Relaxed crystal structures

MnGa2Al6 (P-62m), relaxed in r2SCAN:
{"group": "P-62m", "cell": {"a": 7.362, "c": 2.995}, "sites": [["Mn", "1a", 0, 0, 0], ["Ga", "2d", "1/3", "2/3", 0.5], ["Al", "3f", 0.3619, 0, 0], ["Al", "3g", 0.7169, 0, 0.5]]}

Tm3Mn3Ga2Si (P-62m), relaxed in r2SCAN:
{"group": "P-62m", "cell": {"a": 6.989, "c": 4.079}, "sites": [["Tm", "3f", 0.4168, 0, 0], ["Mn", "3g", 0.7687, 0, 0.5], ["Ga", "2d", "1/3", "2/3", 0.5], ["Si", "1a", 0, 0, 0]]}

VMnGa5 (Cmmm), relaxed in r2SCAN:
{"group": "Cmmm", "cell": {"a": 12.538, "b": 12.514, "c": 2.676}, "sites": [["V", "4g", 0.1797, 0, 0], ["Mn", "4i", 0, 0.32, 0], ["Ga", "2c", 0.5, 0, 0.5], ["Ga", "2d", 0, 0, 0.5], ["Ga", "8q", 0.1171, 0.1785, 0.5], ["Ga", "8q", 0.1784, 0.3836, 0.5]]}

VMnCoGa (P-43m), relaxed in r2SCAN:
{"group": "P-43m", "cell": {"a": 5.814}, "sites": [["V", "4e", 0.2514, 0.2514, 0.2514], ["Mn", "1a", 0, 0, 0], ["Mn", "3d", 0.5, 0, 0], ["Co", "1b", 0.5, 0.5, 0.5], ["Co", "3c", 0, 0.5, 0.5], ["Ga", "4e", 0.7429, 0.7429, 0.7429]]}

TmMn6Ga2Sn4 (P6/mmm), relaxed in r2SCAN:
{"group": "P6/mmm", "cell": {"a": 5.526, "c": 8.846}, "sites": [["Tm", "1a", 0, 0, 0], ["Mn", "6i", 0.5, 0, 0.2324], ["Ga", "2c", "1/3", "2/3", 0], ["Sn", "2d", "1/3", "2/3", 0.5], ["Sn", "2e", 0, 0, 0.3356]]}
